Relaxed point defects in VCa3O4 (I4/mmm)

Each is one defect in a periodic cell, named by the atoms that it adds and removes. Nearby atoms may have rearranged, and its site needn't be the most stable one. Unless it was free, the lattice is the bulk crystal's, which may come from another functional.

One V vacancy (Ca36O48V11, net moment 1 μB), relaxed in r2SCAN+U:
95
Lattice="-7.0175 -7.0175 4.6625 -4.6777 4.6777 -9.325 0 0 -18.6499" pbc="T T T"
O -7.009 2.338 -25.562
O -4.678 4.676 -25.549
Ca -9.357 -0.041 -23.339
O -7.003 0.041 -23.344
V -7 2.338 -23.335
O -4.672 2.316 -23.338
Ca -9.387 -2.342 -21.031
Ca -7.023 -0.009 -21.01
Ca -4.675 2.328 -20.997
O -4.697 -0.001 -20.918
O -9.338 -2.331 -18.653
Ca -7.021 -2.341 -18.69
V -9.361 -0.044 -18.672
O -7.087 0 -18.665
V -4.727 0 -18.667
O -2.642 0 -18.668
Ca -2.336 2.3 -18.669
O -4.689 2.371 -18.669
O -9.349 -4.676 -16.442
O -4.701 -0.002 -16.417
Ca -2.309 0 -16.364
Ca -7.017 -4.727 -16.323
Ca -9.362 -2.346 -16.325
Ca -4.669 -2.337 -16.332
Ca -7.02 0.016 -16.342
Ca -4.671 2.332 -16.343
O -7.013 2.341 -16.221
O -7.016 -2.307 -16.081
O -7.015 -4.25 -14.005
O -9.316 -2.336 -14.006
V -7.016 -2.329 -14.005
O -4.702 -2.334 -14.002
O -7.011 -0.134 -13.995
Ca -4.667 -0.001 -14.026
O -2.361 0.003 -13.99
Ca -0.003 -0.002 -13.974
O -4.684 2.315 -14.001
O -7.012 -2.306 -11.924
O -2.342 -2.338 -11.788
O -7.003 2.339 -11.783
O -2.344 2.338 -11.78
Ca -7.02 -4.733 -11.692
Ca -4.672 -2.361 -11.693
Ca -9.36 -2.343 -11.685
Ca -7.021 0.023 -11.659
Ca -2.334 0.005 -11.666
Ca -4.673 2.394 -11.66
O -9.35 -4.677 -11.572
O -4.69 -4.678 -11.568
O -9.351 -0.001 -11.563
O 0 0 -11.54
O -4.681 -0.032 -11.428
O -7.009 -4.654 -9.351
Ca -11.69 -2.337 -9.377
O -9.333 -2.341 -9.361
Ca -2.335 -2.335 -9.352
O -4.682 -2.205 -9.356
V -9.355 -4.678 -9.345
Ca -7.026 -2.338 -9.326
O -6.991 -0.005 -9.35
V -4.677 -0.01 -9.346
O -2.377 -0.003 -9.346
O -4.678 1.912 -9.346
O -4.677 -0.032 -7.27
O -4.68 -4.68 -7.131
Ca -7.022 -4.67 -7.009
Ca -4.673 -2.354 -7.01
Ca -9.385 -2.339 -6.987
Ca -7.024 -0.002 -7.019
Ca -2.331 0.007 -7.027
Ca -4.677 2.388 -7.029
O -6.992 -2.337 -6.934
O -2.344 2.338 -6.91
V -7.016 -7.017 -4.682
O -7.004 -4.71 -4.682
Ca -4.681 -4.681 -4.674
Ca -9.357 -4.639 -4.682
O -9.051 -2.338 -4.683
V -6.966 -2.339 -4.684
O -4.607 -2.339 -4.687
V -2.332 -2.294 -4.679
Ca -4.672 0.002 -4.661
O -2.355 -0.007 -4.699
O -7.015 -7.016 -2.486
Ca -7.018 -4.666 -2.355
O -6.996 -2.338 -2.434
Ca -4.67 -2.329 -2.341
Ca -2.306 0.003 -2.321
V -9.355 -4.678 -0.019
O -7.021 -4.655 -0.014
V -4.693 -4.676 -0.016
O -4.69 -2.38 -0.007
Ca -2.336 -2.298 -0.013
O -7.015 -7.015 2.197
O -4.684 -4.676 2.21
